Relaxed surfaces of HgSiAl2P4 (I-42m)

Miller indices refer to the conventional cell with roughly a = 5.5 Å, c = 10.8 Å. A slab's termination, or an adsorbate's site, needn't be the most stable one. Unless it was free, the lattice is the bulk crystal's, which may come from another functional.

A (110) slab (6 Al, 3 Hg, 12 P and 3 Si atoms), relaxed in r2SCAN with the first 8 atoms held:
24
Lattice="6.6582 0 0 -2.0083 6.3481 0 0 0 24.1558" pbc="T T F"
Hg 0 0 11.004
P 0.166 2.54 11.004
Si 2.325 3.174 11.004
P 2.278 5.424 11.004
P 3.428 2.366 12.792
Al 3.329 0 12.972
Al -1.004 3.174 12.972
P -0.905 5.54 13.151
P -0.179 2.304 6.933
P 2.399 5.824 6.933
Hg 2.009 3.406 7.443
Si 6.331 0.24 7.589
P -0.869 5.513 8.818
Al 3.365 0.006 8.994
Al 5.659 3.138 8.994
P 3.448 2.351 9.247
P 0.018 2.267 14.918
P 2.494 5.648 14.918
Si 6.654 0.003 14.977
Hg 2.473 3.065 15.124
Al 3.091 0.335 16.482
Al 5.263 3.3 16.482
P -1.031 5.632 16.861
P 3.4 2.387 17.466

A (102) slab (12 Al, 6 Hg, 24 P and 6 Si atoms), relaxed in r2SCAN:
48
Lattice="5.5641 0 0 0 15.4676 0 0 0 24.0127" pbc="T T F"
P 1.603 7.634 6.766
P 1.138 3.837 6.87
P 1.424 11.245 7.147
P 1.228 15.082 7.115
Hg 2.474 1.82 7.5
Al 2.408 5.591 7.599
Si 2.47 9.39 7.681
Al 2.477 13.263 7.774
Hg 0.128 7.44 8.942
Al 0.136 3.582 8.969
P 4.406 13.32 9.038
Si 0.111 15.203 9.025
P 4.135 9.453 9.12
Al 0.049 11.307 9.086
P 4.391 1.589 9.161
P 4.156 5.419 9.179
P 1.595 3.601 10.905
Al 2.889 1.586 11.026
P 1.321 15.253 10.956
Si 2.883 5.452 11.055
P 1.601 7.308 11.08
Al 2.856 9.317 11.131
P 1.343 11.143 11.085
Hg 2.855 13.226 11.097
Hg 0.073 3.426 12.916
P 4.125 5.508 12.928
Al 0.074 7.334 12.881
P 4.383 9.343 12.932
Si 0.101 11.199 12.957
Al 0.107 15.065 12.987
P 4.103 1.399 13.056
P 4.377 13.05 13.107
P 1.374 11.232 14.834
Al 2.831 5.344 14.927
P 1.353 7.198 14.893
P 1.609 15.062 14.852
Si 2.893 1.449 14.988
P 1.623 3.331 14.975
Al 2.918 13.069 15.044
Hg 2.91 9.212 15.071
Al 5.259 3.388 16.239
Si 5.252 7.262 16.332
Al 5.19 11.06 16.413
Hg 5.256 14.831 16.512
P 4.01 1.57 16.898
P 4.206 5.407 16.866
P 3.92 12.815 17.142
P 4.385 9.018 17.247

A (103) slab (16 Al, 8 Hg, 32 P and 8 Si atoms), relaxed in r2SCAN with the first 22 atoms held:
64
Lattice="10.3078 0 0 3.0035 10.7153 0 0 0 26.1849" pbc="T T F"
P 4.066 0.437 11.259
P 5.568 5.795 11.259
Hg 7.1 3.789 11.587
Hg 8.602 9.146 11.587
P 9.451 4.706 11.915
P 10.953 10.064 11.915
Al 10.752 2.765 12.34
Al 12.254 8.122 12.34
P 2.702 3.445 12.627
P 4.203 8.802 12.627
Si 4.096 1.741 13.092
Si 5.598 7.099 13.092
P 6.173 2.472 13.558
P 7.675 7.829 13.558
Al 7.748 0.717 13.845
Al 9.25 6.075 13.845
P 9.869 1.7 14.27
P 11.37 7.057 14.27
Hg 2.595 5.051 14.598
Hg 4.096 10.409 14.598
P 3.444 0.611 14.926
P 4.946 5.969 14.926
P 4.825 0.196 7.474
P 5.815 4.963 7.779
Si 2.693 0.064 7.9
P 10.085 4.464 8.077
P 11.466 10.099 8.082
Hg 1.237 2.307 8.293
Al 7.816 3.906 8.421
Al 9.29 9.331 8.426
P 4.086 3.796 8.71
Hg 2.567 8.243 8.894
P 5.072 8.861 8.857
Al 4.924 1.691 9.345
Al 6.324 6.775 9.252
P 8.628 7.402 9.532
P 7.204 2.102 9.706
Si 10.116 5.695 9.977
Si 8.623 0.43 10.059
P 1.864 6.505 10.524
P 0.368 1.201 10.568
Al 3.511 4.77 10.778
Al 4.931 10.181 10.877
Al 7.81 9.392 15.313
Al 6.149 4.019 15.386
P 10.063 10.047 15.645
P 8.425 4.69 15.656
Si 9.714 2.905 16.18
Si 11.46 8.329 16.152
P 1.51 3.642 16.527
P 3.285 8.976 16.598
Al 3.277 2.129 16.826
Al 4.873 7.192 16.935
Hg 8.873 6.499 17.319
P 6.998 8.333 17.33
P 5.139 3.44 17.423
Al 2.144 5.505 17.735
Al 0.456 0.231 17.804
Hg 6.685 0.815 17.853
P 9.084 1.847 18.075
P 11.044 7.34 18.128
Si 7.32 10.33 18.266
P 4.371 5.349 18.402
P 2.561 0.831 18.715

A (100) slab (8 Al, 4 Hg, 16 P and 4 Si atoms), relaxed in r2SCAN:
32
Lattice="5.5641 0 0 0 10.7428 0 0 0 25.0142" pbc="T T F"
P 0.871 0.839 7.121
P 4.688 10.059 7.13
Hg 3.887 4.329 7.65
Si 2.781 0.09 8.349
Al 0.041 2.499 8.613
Al 5.342 8.58 8.839
P 1.365 4.129 9.689
P 4.261 6.696 9.701
P 1.773 9.318 9.661
P 3.892 1.432 9.757
Si 0.043 5.412 11.001
Hg 0.042 10.717 11.088
Al 2.67 2.828 11.16
Al 2.924 7.956 11.181
P 4.312 4.057 12.325
P 1.304 6.734 12.357
P 1.507 1.363 12.635
P 4.063 9.429 12.667
Al 5.452 2.585 13.812
Al 0.141 8.199 13.832
Hg 2.768 5.344 13.904
Si 2.768 0.041 13.991
P 4.482 6.802 15.234
P 4.115 1.325 15.291
P 1.038 3.946 15.332
P 1.446 9.499 15.303
Al 3.034 3.21 16.153
Al 2.773 7.872 16.382
Si 0.03 5.462 16.643
Hg 4.49 9.704 17.334
P 3.688 4.688 17.862
P 1.941 6.21 17.871
